Relaxed structures: amorphous SiO2/HfO2 with an oxide layer of 75% Cs and 25% Gd

Each slab has the added oxide between SiO2 below and HfO2 above. Learned potentials melted, quenched and relaxed it. DFT then relaxed only its middle, for up to 12 steps.

A slab (Cs6Gd2Hf24O102Si24), relaxed in r2SCAN:
158
Lattice="10.5 0 0 0 10.5 0 0 0 30" pbc="T T F"
O 4.267 8.167 5.107
O 4.216 2.88 5.235
O 5.078 5.465 5.16
O 3.462 0.288 5.349
O 9.48 2.924 5.547
O 1.594 2.156 5.629
O 6.843 3.628 5.599
O 1.657 8.867 5.746
Si 5.203 6.975 5.786
Si 3.172 1.799 5.906
Si 5.261 3.991 5.86
O 6.788 7.422 5.888
Si 3.259 9.254 5.857
O 10.28 0.239 5.982
O 8.656 5.58 6.069
O 9.494 8.159 6.118
Si 0.085 1.847 6.178
Si 8.335 3.964 6.174
Si 8.275 7.118 6.55
Si 0.212 9.227 6.469
O 4.516 6.729 7.226
O 3.715 9.208 7.427
O 3.427 1.845 7.517
O 4.916 3.97 7.472
O 0.013 2.103 7.779
O 8.313 3.641 7.754
O 0.502 9.185 8.088
O 8.092 7.309 8.17
Si 3.869 7.798 8.225
Si 4.4 2.756 8.445
Si 9.313 2.744 8.648
O 2.362 7.375 8.653
O 8.346 1.388 8.849
O 5.733 1.923 8.841
Si 1.078 8.215 9.241
O 4.934 8.005 9.512
Si 6.955 1.184 9.595
Si 8.651 7.026 9.639
O 6.486 10.145 9.639
O 3.497 3.209 9.723
O 10.317 7.271 9.712
O 9.861 3.284 10.008
O 8.574 5.539 10.104
Si 6.179 8.744 10.352
O 7.601 7.953 10.456
O 1.583 8.965 10.57
Cs 6.012 5.014 10.673
O 7.125 1.857 11.065
Gd 10.495 5.046 11.085
O 2.311 5.16 11.122
Si 2.805 3.642 11.177
O 0.241 0.43 11.626
O 1.363 2.884 11.686
O 5.821 8.9 11.93
Si 0.984 9.53 11.986
O 4.06 3.368 12.183
Si 0.323 1.816 12.445
Si 7.624 1.683 12.594
O 0.009 8.478 12.689
O 9.229 2.241 12.755
O 9.634 6.028 12.769
O 2.298 9.859 12.92
O 7.583 0.133 13.022
Cs 3.574 7.051 13.33
Si 6.79 9.205 13.284
O 6.426 2.503 13.393
O 7.939 8.054 13.378
Si 4.754 2.793 13.58
Si 9.491 7.435 13.562
O 3.995 1.323 13.689
O 1.201 1.532 13.821
Si 2.562 0.565 14.018
O 5.802 9.231 14.535
O 4.54 3.779 14.778
O 9.876 7.356 15.085
O 2.733 0.069 15.512
Gd 4.954 0.055 16.267
Cs 7.35 7.494 16.542
Cs 1.764 2.932 16.626
Cs 6.87 3.437 16.657
O 7.15 0.305 16.828
Cs 1.347 8.317 16.763
Si 8.439 0.284 17.749
O 4.534 1.751 17.703
O 4.5 9.029 17.678
O 9.338 1.652 17.755
O 9.246 9.364 17.819
O 8.014 0.334 19.409
O 0.229 3.804 19.449
Hf 4.197 2.138 19.547
O 2.965 3.812 19.464
O 5.482 3.88 19.47
O 2.956 7.113 19.487
O 5.474 7.059 19.496
O 0.216 7.178 19.478
O 3.199 0.21 19.642
O 8.247 3.82 19.565
O 8.246 7.14 19.57
Hf 4.184 8.782 19.559
O 0.169 0.224 19.659
Hf 9.607 2.078 19.77
Hf 9.606 8.896 19.802
Hf 4.313 5.468 19.982
Hf 9.568 5.481 19.988
O 5.788 1.802 20.809
O 5.806 9.171 20.771
Hf 1.702 0.232 21.03
Hf 1.652 3.716 21.04
Hf 6.868 3.713 20.991
Hf 6.866 7.238 20.988
Hf 6.985 0.245 21.112
Hf 1.646 7.24 21.052
O 0.55 2.03 21.241
O 0.558 8.937 21.266
O 0.513 5.477 21.361
O 5.778 5.469 21.39
O 8.293 1.982 21.467
O 3.037 2.06 21.468
O 3.039 5.468 21.53
O 8.271 5.479 21.526
O 3.048 8.883 21.472
O 8.292 9.005 21.451
O 1.883 0.233 23.145
O 7.133 0.23 23.146
O 1.883 3.731 23.147
O 7.131 3.733 23.147
O 1.883 7.232 23.145
O 7.133 7.228 23.145
O 4.411 0.233 23.346
O 9.663 0.229 23.345
O 4.411 3.735 23.346
O 9.661 3.727 23.346
O 4.412 7.233 23.344
O 9.662 7.23 23.343
Hf 3.3 1.983 23.63
Hf 8.55 1.978 23.631
Hf 3.3 5.484 23.631
Hf 8.55 5.479 23.63
Hf 3.3 8.982 23.63
Hf 8.551 8.981 23.63
Hf 0.639 0.228 24.733
Hf 5.886 0.231 24.733
Hf 0.637 3.727 24.733
Hf 5.885 3.732 24.734
Hf 0.636 7.228 24.732
Hf 5.888 7.231 24.732
O 1.934 1.98 25.103
O 7.181 1.98 25.102
O 1.934 5.482 25.104
O 7.185 5.484 25.105
O 1.934 8.98 25.103
O 7.183 8.983 25.102
O 4.74 1.984 25.159
O 9.993 1.978 25.158
O 4.743 5.485 25.157
O 9.994 5.479 25.155
O 4.742 8.981 25.157
O 9.993 8.979 25.157

A slab (Cs6Gd2Hf24O102Si24), relaxed in r2SCAN:
158
Lattice="10.5 0 0 0 10.5 0 0 0 30" pbc="T T F"
O 6.141 0.869 5.175
O 4.824 8.987 5.296
O 6.362 3.542 5.402
O 5.346 5.989 5.353
O 8.602 1.873 5.462
O 3.577 0.885 5.795
Si 7.016 2.098 5.802
Si 4.957 0.007 5.903
O 0.947 1.643 5.936
O 10.083 3.88 5.925
O 1.465 5.712 6.029
O 9.335 6.486 5.986
Si 5.143 7.518 5.963
Si 9.977 2.309 6.271
Si 5.979 4.816 6.332
O 6.708 7.78 6.443
Si 10.425 5.354 6.481
Si 2.174 0.802 6.616
O 1.809 9.721 6.588
O 3.753 7.246 6.826
Si 7.979 6.825 6.862
O 7.331 5.355 7.051
Si 2.366 6.455 7.18
O 6.782 2.084 7.415
O 5.356 10.391 7.501
O 5.014 4.557 7.612
O 1.222 7.476 7.726
O 9.706 1.882 7.817
Si 1.21 9.049 7.935
O 10.347 5.186 8.097
O 2.41 1.189 8.212
O 8.545 7.534 8.181
O 10.334 9.829 8.211
Si 6.513 0.741 8.272
O 2.702 5.34 8.307
O 7.905 10.429 8.29
Si 9.359 0.531 8.652
Si 4.13 4.897 8.928
O 2.244 9.316 9.184
Si 2.356 0.368 9.615
O 6.252 1.346 9.732
O 3.957 3.478 9.694
Si 10.48 5.305 9.678
Si 8.591 7.554 9.832
O 4.85 5.873 9.958
O 9.255 0.891 10.223
O 9.089 6.014 10.182
O 0.18 3.803 10.288
Cs 7.286 3.969 10.29
O 1.199 6.173 10.283
O 3.618 0.916 10.411
O 7.215 8.016 10.548
O 9.79 8.425 10.507
O 1.155 0.692 10.615
Si 3.771 2.449 10.92
Si 6.32 1.218 11.403
O 4.745 7.934 11.407
Si 10.282 0.82 11.478
O 5.818 10.202 11.498
Si 4.716 6.321 11.557
O 2.444 2.965 11.707
Si 0.895 3.443 11.72
Si 6.173 8.663 11.695
O 5.079 2.29 11.854
Si 1.627 6.232 11.852
O 3.192 5.969 12.038
Si 10.146 8.388 12.13
O 7.584 1.664 12.194
O 0.008 2.217 12.331
O 1.153 7.699 12.365
O 0.88 4.889 12.523
O 5.86 5.727 12.477
O 10.213 10.018 12.465
O 9.175 7.513 13.007
O 6.533 8.511 13.229
Cs 3.497 9.491 13.87
Gd 7.358 6.788 14.095
Cs 5.721 2.692 14.983
Cs 0.75 4.45 15.51
O 3.627 7.404 15.798
Cs 9.966 9.667 15.798
O 6.474 5.574 15.933
O 7.96 7.739 15.918
O 3.702 4.246 16.361
O 2.425 10.142 16.373
Hf 4.564 5.997 16.631
O 0.534 6.98 16.995
O 1.788 2.444 17.422
Hf 7.46 6.694 17.466
Gd 2.407 8.164 17.64
Hf 2.702 0.746 17.921
Hf 2.969 3.862 18.215
O 3.268 6.091 18.227
O 5.665 6.885 18.215
O 4.269 2.122 18.411
O 8.506 5.195 18.435
O 4.262 9.969 18.448
Hf 10.381 6.354 18.698
O 8.703 7.796 18.691
O 1.074 4.687 18.895
O 1.326 10.12 18.853
Cs 8.495 1.137 19.111
O 4.604 4.426 19.433
O 1.025 7.623 19.553
Hf 4.43 6.314 20.02
O 6.781 3.225 20.06
O 3.429 8.13 20.132
O 2.67 2.875 20.224
Hf 4.884 2.592 20.274
Hf 4.733 9.697 20.294
Hf 8.056 4.622 20.394
O 6.537 8.796 20.376
Hf 8.382 8.223 20.62
Hf 1.367 9.241 20.615
O 9.758 3.606 20.688
O 5.843 0.867 20.811
Hf 1.228 4.019 20.778
O 9.447 6.314 20.826
O 6.413 5.96 20.881
O 9.83 9.586 20.883
O 2.885 0.136 20.973
O 2.713 5.58 20.987
O 1.042 2.207 22.514
O 4.536 2.209 22.512
O 8.044 2.206 22.511
O 1.041 7.456 22.509
O 4.536 7.459 22.509
O 8.044 7.457 22.506
O 1.046 4.929 22.705
O 4.543 4.933 22.704
O 8.046 4.931 22.698
O 1.045 10.18 22.703
O 4.544 10.184 22.703
O 8.045 10.182 22.705
Hf 2.794 0.801 22.996
Hf 6.295 0.799 22.995
Hf 9.796 0.798 22.996
Hf 2.794 6.05 22.995
Hf 6.296 6.048 22.99
Hf 9.796 6.048 22.992
Hf 1.045 3.463 24.098
Hf 4.544 3.466 24.095
Hf 8.046 3.465 24.091
Hf 1.044 8.712 24.094
Hf 4.543 8.715 24.093
Hf 8.045 8.711 24.092
O 2.793 2.174 24.468
O 6.293 2.174 24.463
O 9.795 2.171 24.467
O 2.797 4.616 24.525
O 6.297 4.614 24.519
O 9.793 4.614 24.521
O 2.792 7.423 24.464
O 6.294 7.422 24.458
O 9.794 7.42 24.461
O 2.795 9.865 24.523
O 6.294 9.863 24.521
O 9.795 9.861 24.523

A slab (Cs6Gd2Hf24O102Si24), relaxed in r2SCAN:
158
Lattice="10.5 0 0 0 10.5 0 0 0 30" pbc="T T F"
O 1.266 4.502 5.141
O 0.423 7.21 5.25
O 9.204 5.132 5.318
O 2.024 1.841 5.466
O 6.231 4.824 5.506
O 1.295 9.807 5.534
O 7.524 7.031 5.575
Si 0.225 5.643 5.705
O 9.134 9.117 5.689
O 6.347 9.361 5.656
O 3.734 3.728 5.85
Si 7.704 5.474 5.912
Si 2.143 3.384 5.97
Si 0.193 8.676 5.974
Si 7.675 8.526 6.136
O 3.873 10.435 6.058
Si 2.305 0.413 6.2
Si 4.957 4.532 6.534
Si 5.14 9.681 6.731
O 4.251 5.845 7.173
O 0.579 5.734 7.299
O 1.551 3.405 7.512
O 7.866 5.01 7.461
O 4.654 8.32 7.47
O 0.396 8.59 7.566
O 2.048 0.667 7.784
O 5.615 3.677 7.751
O 7.579 8.41 7.762
O 5.914 10.472 7.933
O 7.849 2.363 8.2
Si 7.139 3.821 8.28
Si 4.088 7.032 8.26
Si 1.022 4.642 8.424
O 2.556 7.418 8.611
Si 7.001 9.549 8.756
Si 1.189 8.236 8.914
O 8.232 10.475 9.256
Si 2.42 0.294 9.417
O 10.246 4.676 9.461
O 2.247 4.928 9.477
O 4.927 6.493 9.523
Si 7.969 1.527 9.572
O 3.933 10.261 9.73
O 7.183 4.34 9.813
O 0.148 7.348 9.762
O 1.442 9.544 9.783
O 6.128 8.956 9.951
O 1.857 1.424 10.486
O 6.63 1.743 10.499
O 9.193 2.09 10.452
Si 10.216 5.989 10.461
O 8.726 6.21 11.03
Si 4.922 9.548 11.024
Si 2.266 5.004 11.11
Si 4.906 6.529 11.135
Si 7.577 5.06 11.182
O 0.869 5.734 11.6
O 3.58 5.74 11.645
O 4.656 8.017 11.652
O 2.273 3.578 11.787
O 6.244 5.796 11.753
Si 1.618 2.13 11.94
Si 9.045 2.506 12.008
O 6.226 10.171 12.002
Si 6.465 1.252 12.053
O 3.798 10.221 12.111
O 8.335 3.979 12.161
O 0.073 2.31 12.506
O 7.947 1.526 12.751
O 5.17 1.895 12.797
O 2.416 1.509 13.213
Si 3.949 0.831 13.262
Cs 8.503 8.909 13.529
Cs 2.19 8.13 13.626
O 4.096 0.341 14.749
Gd 2.357 1.161 16.048
O 2.322 6.95 16.041
Cs 10.163 5.577 16.101
O 8.947 9.361 16.194
O 1.02 2.762 16.641
O 1.459 9.76 16.607
Cs 3.816 4.651 16.763
Cs 6.134 9.524 16.772
O 3.731 1.653 17.526
Hf 2.445 8.132 17.536
Cs 7.006 2.499 17.597
Hf 10.109 9.532 17.666
O 4.418 7.692 17.846
O 0.445 7.679 18.016
O 9.993 0.971 18.443
Hf 0.438 2.803 18.535
O 9.401 4.007 18.52
O 1.675 4.617 19.055
O 2.458 9.897 19.11
O 5.525 5.177 19.156
O 5.463 0.292 19.256
Hf 3.621 1.117 19.441
O 2.544 7.207 19.441
O 9.108 9.34 19.434
O 9.187 6.205 19.745
Hf 0.662 6.38 19.667
Hf 4.666 6.923 19.654
O 1.903 2.192 19.849
O 6.399 7.995 20.058
O 7.321 3.05 20.306
Hf 9.381 0.622 20.485
O 4.219 2.854 20.46
O 9.964 2.528 20.556
Hf 8.931 4.263 20.562
Hf 2.393 3.891 20.832
Hf 5.755 4.113 20.811
Hf 2.183 8.99 20.892
Hf 5.648 9.677 20.856
O 0.526 7.816 21.018
Gd 8.534 7.846 20.986
O 4.084 8.252 21.078
O 3.82 0.174 21.348
O 0.548 5.032 21.292
O 3.899 5.319 21.258
O 0.515 10.494 21.325
O 7.53 10.478 21.33
O 7.371 5.434 21.401
O 2.191 4.06 22.958
O 5.694 4.051 22.961
O 9.191 4.055 22.958
O 2.186 9.306 22.958
O 5.692 9.302 22.963
O 9.182 9.305 22.961
O 2.189 6.582 23.143
O 9.186 6.58 23.148
O 2.191 1.33 23.159
O 5.691 1.327 23.166
O 9.189 1.33 23.162
O 5.688 6.576 23.151
Hf 0.438 0.216 23.447
Hf 0.438 5.465 23.436
Hf 3.937 5.463 23.441
Hf 7.438 5.461 23.441
Hf 3.939 0.216 23.453
Hf 7.44 0.213 23.454
Hf 2.191 2.802 24.544
Hf 5.693 2.798 24.548
Hf 9.193 2.801 24.546
Hf 2.187 8.046 24.537
Hf 5.689 8.043 24.541
Hf 9.187 8.044 24.54
O 0.44 4.09 24.909
O 3.938 4.089 24.913
O 7.443 4.088 24.916
O 0.434 9.335 24.912
O 3.934 9.334 24.916
O 7.437 9.332 24.921
O 0.442 1.65 24.975
O 3.94 1.65 24.98
O 7.442 1.648 24.982
O 0.439 6.894 24.963
O 3.936 6.894 24.967
O 7.438 6.892 24.968

A slab (Cs6Gd2Hf24O102Si24), relaxed in r2SCAN:
158
Lattice="10.5 0 0 0 10.5 0 0 0 30" pbc="T T F"
O 4.432 2.27 5.083
O 1.666 3.479 5.2
O 6.175 0.134 5.368
O 9.395 3.806 5.427
O 7.003 2.709 5.5
Si 5.783 1.675 5.81
Si 3.135 2.977 5.816
O 8.606 9.774 5.752
O 7.207 5.324 6.043
O 6.801 7.912 6.025
O 0.163 8.031 6.074
Si 0.353 3.848 6.151
Si 7.929 3.869 6.153
Si 7.053 9.508 6.194
O 0.58 0.2 6.308
O 3.737 4.37 6.381
O 2.503 6.864 6.527
Si 10.016 9.482 6.491
O 2.725 1.775 6.821
O 0.433 5.36 6.768
Si 6.63 6.561 6.93
Si 0.928 6.899 6.981
Si 3.577 5.791 7.127
O 5.041 6.431 7.218
Si 1.262 1.297 7.311
O 0.365 2.667 7.298
O 5.627 1.62 7.444
O 8.175 3.65 7.74
O 6.676 9.743 7.767
O 9.646 9.429 8.059
O 7.392 6.573 8.374
Si 6.426 0.661 8.502
O 0.65 7.372 8.536
O 2.892 5.455 8.558
O 1.536 0.612 8.739
O 7.923 1.244 8.765
Si 7.902 2.865 9.099
Si 10.178 8.475 9.239
Cs 3.607 8.743 9.473
O 6.399 3.278 9.636
O 5.411 0.883 9.796
O 3.761 3.262 9.946
Si 3.008 4.742 10.005
Si 7.514 7.015 9.958
O 8.923 7.851 9.995
Si 5.159 2.463 10.29
O 8.878 3.238 10.345
O 6.276 7.768 10.529
O 0.552 9.045 10.514
O 1.457 4.66 10.563
O 7.997 5.676 10.834
O 3.791 5.716 11.027
Cs 1.198 1.6 11.155
Si 8.537 4.346 11.514
O 5.298 2.374 11.903
Si 0.91 5.295 11.984
O 0.469 6.856 11.97
Si 0.192 8.451 11.993
O 9.991 4.494 12.352
O 7.431 3.778 12.574
O 9.243 9.033 12.554
Si 3.735 5.768 12.692
Si 5.89 3.404 13.035
O 2.182 5.104 12.981
Cs 6.065 9.077 12.989
O 4.872 4.646 13.142
O 1.003 9.257 13.186
O 3.963 7.129 13.397
O 10.155 1.043 13.571
Si 10.035 9.958 13.742
O 5.874 2.667 14.471
Gd 9.737 2.714 14.951
O 9.564 9.485 15.176
O 7.937 1.311 15.48
O 7.968 3.873 15.479
Si 6.984 2.607 15.719
Cs 9.246 6.487 15.739
O 0.872 4.072 15.802
Cs 4.201 4.992 16.213
Cs 1.957 10.083 16.407
Gd 8.252 10.029 16.913
O 10.379 2.123 17.112
O 6.283 2.527 17.15
Si 1.139 3.228 17.135
O 2.628 2.598 17.276
O 6.84 8.427 17.359
O 9.683 8.653 17.726
O 0.865 3.88 18.634
O 8.312 0.942 18.88
O 8.245 3.593 19.003
O 4.762 3.658 19.017
O 4.684 6.387 18.997
O 4.758 1.127 19.065
O 1.355 6.463 19.066
O 8.289 6.614 19.13
Hf 6.362 7.652 19.067
O 4.599 8.89 19.058
O 1.487 8.958 19.101
O 1.283 1.299 19.246
Hf 6.453 2.522 19.181
Hf 3.143 2.37 19.27
Hf 9.908 2.416 19.279
Hf 10.195 7.705 19.291
Hf 3.036 7.733 19.603
O 6.73 9.169 20.362
Hf 1.18 5.038 20.53
Hf 4.775 5.038 20.545
Hf 8.24 5.09 20.518
Hf 4.798 10.28 20.545
O 2.864 3.898 20.582
O 9.909 9.209 20.591
Hf 1.311 10.333 20.587
Hf 8.269 10.418 20.639
O 6.513 3.931 20.727
O 10.018 3.886 20.738
O 3.087 1.138 21.005
O 6.548 1.184 20.97
O 9.935 1.218 21.01
O 6.444 6.416 20.977
O 10.052 6.403 21.029
O 3.053 9.152 21.024
O 3.032 6.379 21.078
O 1.265 0.013 22.669
O 4.766 0.017 22.669
O 8.272 0.013 22.67
O 1.264 5.263 22.67
O 4.763 5.266 22.668
O 8.272 5.264 22.67
O 1.264 2.541 22.865
O 4.761 2.544 22.862
O 8.262 2.541 22.867
O 1.261 7.791 22.869
O 4.761 7.793 22.866
O 8.258 7.79 22.868
Hf 3.012 1.429 23.153
Hf 6.511 1.431 23.154
Hf 10.013 1.428 23.153
Hf 3.01 6.68 23.154
Hf 6.509 6.68 23.156
Hf 10.01 6.678 23.156
Hf 1.264 4.014 24.254
Hf 4.761 4.015 24.253
Hf 8.265 4.015 24.254
Hf 1.262 9.265 24.255
Hf 4.761 9.266 24.254
Hf 8.262 9.264 24.255
O 3.011 0.06 24.625
O 6.513 0.06 24.624
O 10.014 0.058 24.627
O 3.011 5.311 24.627
O 6.513 5.309 24.625
O 10.014 5.309 24.629
O 3.014 2.869 24.679
O 6.51 2.87 24.678
O 10.013 2.869 24.677
O 3.012 8.12 24.68
O 6.507 8.119 24.682
O 10.009 8.118 24.679

A slab (Cs6Gd2Hf24O102Si24), relaxed in r2SCAN:
158
Lattice="10.5 0 0 0 10.5 0 0 0 30" pbc="T T F"
O 7.487 4.775 5.113
O 4.785 4.361 5.222
O 6.222 2.207 5.385
O 9.976 4.324 5.546
O 2.153 3.563 5.582
O 9.567 6.902 5.578
Si 6.265 3.812 5.671
O 1.538 8.068 5.798
O 0.274 1.742 5.872
Si 8.825 5.439 5.876
O 6.051 10.086 5.945
O 8.296 1.01 6.038
O 9.984 9.557 5.967
Si 0.625 3.317 6.116
Si 3.409 4.463 6.105
O 2.889 5.972 6.127
O 4.306 8.141 6.202
Si 10.488 8.053 6.316
Si 6.728 1.001 6.369
Si 9.77 0.587 6.459
Si 2.859 7.511 6.566
Si 5.507 8.925 6.948
O 6.395 3.799 7.291
O 8.242 5.737 7.362
O 6.797 7.999 7.386
O 3.838 4.085 7.639
O 0.604 3.731 7.67
O 6.477 1.127 7.997
O 0.049 7.833 7.968
O 9.853 0.628 8.066
Si 7.15 6.618 8.179
O 2.609 7.785 8.15
Si 5.287 4.387 8.301
O 4.895 9.647 8.266
O 5.663 5.964 8.367
Si 1.281 8.134 9.015
Si 5.48 0.388 9.114
Si 1.035 3.363 9.141
O 1.407 1.788 9.274
Si 0.3 0.593 9.365
O 1.108 9.702 9.47
O 4.425 1.503 9.694
O 2.186 4.342 9.698
O 7.721 6.731 9.711
O 5.547 3.79 9.754
O 10.218 3.655 10.023
O 1.41 7.296 10.386
O 5.878 10.12 10.526
O 9.901 0.869 10.685
O 7.733 2.466 10.696
Si 6.506 3.487 11.017
O 3.675 8.479 10.965
Si 4.24 1.875 11.294
Si 2.519 4.467 11.276
Si 7.873 6.28 11.286
Si 10.144 4.208 11.529
O 9.35 5.587 11.536
Si 8.829 1.678 11.637
O 6.915 4.934 11.608
O 3.307 5.84 11.571
Si 2.595 7.381 11.562
Si 4.73 9.541 11.622
O 3.125 3.002 11.653
O 3.874 0.454 11.987
O 5.557 2.578 11.979
O 1.126 4.506 12.132
O 7.726 7.429 12.348
O 9.557 2.969 12.419
O 8.386 0.659 12.76
O 5.37 8.926 12.908
O 2.017 7.75 12.975
Cs 1.119 10.436 13.115
Gd 7.407 9.359 13.593
Cs 10.326 6.261 14.337
Cs 5.338 6.271 14.446
O 6.25 0.085 15.009
O 8.672 8.503 15.234
Cs 8.271 2.571 15.753
Cs 2.373 8.225 15.99
Cs 3.493 3.033 16.189
Si 5.812 10.478 16.535
O 3.54 5.794 16.585
O 4.181 0.023 16.822
O 7.288 6.202 16.852
Hf 8.391 7.85 17.033
O 10.12 6.732 17.215
O 6.705 9.25 17.27
O 6.412 1.255 17.386
O 1.66 1.622 18.465
O 5.403 4.116 18.534
O 8.811 4.187 18.532
Gd 3.728 5.812 18.648
O 9.018 9.358 18.558
O 1.536 9.595 18.601
Hf 3.375 0.095 18.707
O 8.918 1.448 18.667
O 1.624 4.558 18.689
Hf 7.018 5.358 18.666
O 3.572 8.32 18.681
Hf 10.345 5.573 18.84
Hf 7.224 0.192 18.923
Hf 0.116 0.466 19.117
O 8.452 6.698 19.286
O 5.791 6.772 19.305
O 5.285 10.202 19.291
O 3.714 1.894 19.741
O 0.346 7.134 20.022
Hf 1.866 3.079 20.069
O 6.956 1.799 20.218
Hf 5.284 3.033 20.234
Hf 8.799 2.952 20.193
Hf 2.002 8.293 20.231
Hf 5.041 8.361 20.189
Hf 9.044 8.266 20.298
O 0.129 1.91 20.509
O 7.094 4.351 20.621
O 10.395 4.396 20.644
O 7.215 9.267 20.567
O 3.55 4.23 20.66
O 3.463 7.067 20.724
O 0.043 9.655 20.721
O 3.326 9.803 20.741
O 1.783 3.194 22.323
O 5.285 3.19 22.321
O 8.78 3.192 22.32
O 1.787 8.444 22.327
O 5.281 8.442 22.32
O 8.782 8.441 22.323
O 1.783 0.471 22.519
O 5.281 0.47 22.519
O 8.782 0.468 22.517
O 1.783 5.722 22.517
O 5.283 5.719 22.515
O 8.783 5.721 22.517
Hf 0.032 4.609 22.805
Hf 3.533 4.607 22.803
Hf 7.032 4.607 22.804
Hf 0.032 9.858 22.808
Hf 3.532 9.856 22.808
Hf 7.03 9.857 22.805
Hf 1.782 1.944 23.907
Hf 5.282 1.944 23.908
Hf 8.781 1.945 23.905
Hf 1.784 7.193 23.909
Hf 5.283 7.194 23.905
Hf 8.783 7.194 23.908
O 0.032 0.799 24.332
O 3.53 0.797 24.334
O 7.033 0.799 24.33
O 0.029 3.241 24.278
O 3.534 3.239 24.279
O 7.032 3.241 24.281
O 0.034 6.048 24.331
O 3.534 6.046 24.33
O 7.033 6.048 24.329
O 0.032 8.489 24.283
O 3.536 8.489 24.285
O 7.03 8.49 24.28

A slab (Cs6Gd2Hf24O102Si24), relaxed in r2SCAN:
158
Lattice="10.5 0 0 0 10.5 0 0 0 30" pbc="T T F"
O 8.751 1.072 5.114
O 0.899 1.515 5.231
O 9.747 3.645 5.322
O 7.981 8.925 5.392
O 6.188 0.344 5.592
O 3.649 1.097 5.646
O 9.071 6.394 5.598
Si 9.928 2.061 5.702
Si 7.746 10.481 5.832
O 7.373 4.471 5.971
Si 8.949 4.845 6.104
Si 2.13 1.106 6.23
Si 8.864 7.868 6.273
Si 5.07 1.144 6.444
O 10.311 8.581 6.352
O 5.533 2.681 6.611
O 1.906 10.106 6.806
Si 6.373 3.944 7.121
O 9.815 1.931 7.331
O 8.029 0.079 7.437
O 2.064 2.247 7.363
O 5.334 5.141 7.462
Si 0.784 9.171 7.489
O 9.45 4.824 7.66
O 8.181 7.773 7.758
O 4.922 0.519 7.945
O 1.421 7.861 8.175
Si 9.256 0.728 8.27
O 7.304 3.575 8.415
O 10.433 10.126 8.502
O 3.167 4.187 8.611
Si 4.35 5.271 8.731
Si 2.384 2.801 8.826
O 3.718 6.763 8.81
Si 8.448 4.654 8.931
O 7.718 5.99 9.31
Si 2.122 6.982 9.319
Si 7.782 7.742 9.376
Si 4.617 0.689 9.517
O 3.399 1.775 9.629
O 1.211 5.648 9.598
O 7.74 9.456 9.644
O 8.728 1.3 9.681
O 1.117 3.012 9.777
O 6.17 7.684 9.763
O 6.054 1.081 10.166
O 9.407 4.23 10.176
O 5.106 5.186 10.192
Si 7.522 0.368 10.32
Si 0.501 4.409 10.377
O 4.066 9.889 10.357
O 1.958 7.79 10.726
Si 5.711 6.566 10.824
O 8.766 7.605 10.806
Cs 0.637 0.369 11.543
O 4.59 7.47 11.604
Si 4.364 9.066 11.737
O 7.863 0.382 11.906
O 0.78 4.429 11.956
O 6.821 6.25 11.991
Si 8.116 7.241 12.239
Si 2.111 7.62 12.341
O 5.494 9.851 12.56
O 2.62 6.135 12.748
O 3.011 8.97 12.694
O 7.681 8.554 13.101
Si 7.053 10.067 13.091
Si 1.763 4.777 13.24
O 0.733 7.871 13.176
O 9.074 6.419 13.258
Cs 7.956 3.442 13.697
O 2.61 3.597 13.796
Si 10.378 6.832 14.147
O 0.729 5.453 14.347
O 7.104 0.402 14.406
Cs 4.261 1.258 14.779
Cs 4.214 5.986 15.524
O 10.097 7.472 15.588
O 9.12 4.93 16.446
O 6.088 3.932 16.598
Cs 8.321 9.722 16.678
Cs 0.963 2.249 17.03
Hf 10.421 6.232 17.237
O 1.826 6.48 17.248
O 5.484 1.23 17.448
O 3.289 3.958 17.428
Hf 7.739 4.146 17.57
O 8.674 2.39 17.767
Hf 4.872 3.022 18.026
O 3.851 9.533 17.96
Gd 1.953 8.617 18.237
O 10.197 7.626 18.561
O 0.505 10.315 18.6
Hf 4.975 0.147 19.031
O 7.298 5.557 18.964
O 3.588 1.645 19.088
O 0.173 5.098 19.127
Gd 2.575 5.134 19.138
O 6.64 3.076 19.182
O 3.474 7.125 19.224
O 7.139 0.065 19.27
Hf 8.253 1.848 19.615
O 10.268 2.064 19.983
O 4.553 3.967 20.005
Hf 6.616 4.676 20.529
Hf 10.487 7.14 20.509
O 1.542 8.711 20.481
O 5.407 8.925 20.451
Hf 0.321 10.488 20.5
O 1.864 3.564 20.659
O 9.159 8.628 20.75
O 8.349 3.475 20.828
Hf 10.379 3.941 20.793
Hf 3.455 2.37 20.914
Hf 3.872 7.745 20.947
Hf 7.395 9.428 20.867
O 8.721 0.529 21.211
O 5.128 1.07 21.16
O 9.111 5.875 21.241
O 1.74 6.234 21.222
O 5.276 6.249 21.248
O 1.941 0.903 21.255
O 0.065 4.628 22.833
O 3.557 4.62 22.831
O 7.059 4.622 22.828
O 0.058 9.877 22.828
O 3.559 9.872 22.826
O 7.063 9.871 22.826
O 0.061 1.905 23.019
O 3.56 1.898 23.023
O 7.062 1.898 23.022
O 3.56 7.147 23.025
O 7.062 7.148 23.023
O 0.062 7.154 23.022
Hf 1.808 0.787 23.308
Hf 5.31 0.785 23.31
Hf 8.812 0.786 23.312
Hf 1.81 6.035 23.317
Hf 5.31 6.034 23.314
Hf 8.812 6.037 23.312
Hf 0.061 3.371 24.414
Hf 3.56 3.37 24.414
Hf 7.061 3.369 24.412
Hf 0.062 8.623 24.412
Hf 3.562 8.621 24.41
Hf 7.062 8.621 24.411
O 1.809 2.221 24.838
O 5.311 2.221 24.836
O 8.813 2.222 24.84
O 1.811 4.664 24.793
O 5.309 4.663 24.786
O 8.808 4.663 24.784
O 1.811 7.475 24.841
O 5.311 7.473 24.837
O 8.812 7.472 24.839
O 1.809 9.916 24.781
O 5.31 9.913 24.783
O 8.809 9.914 24.787
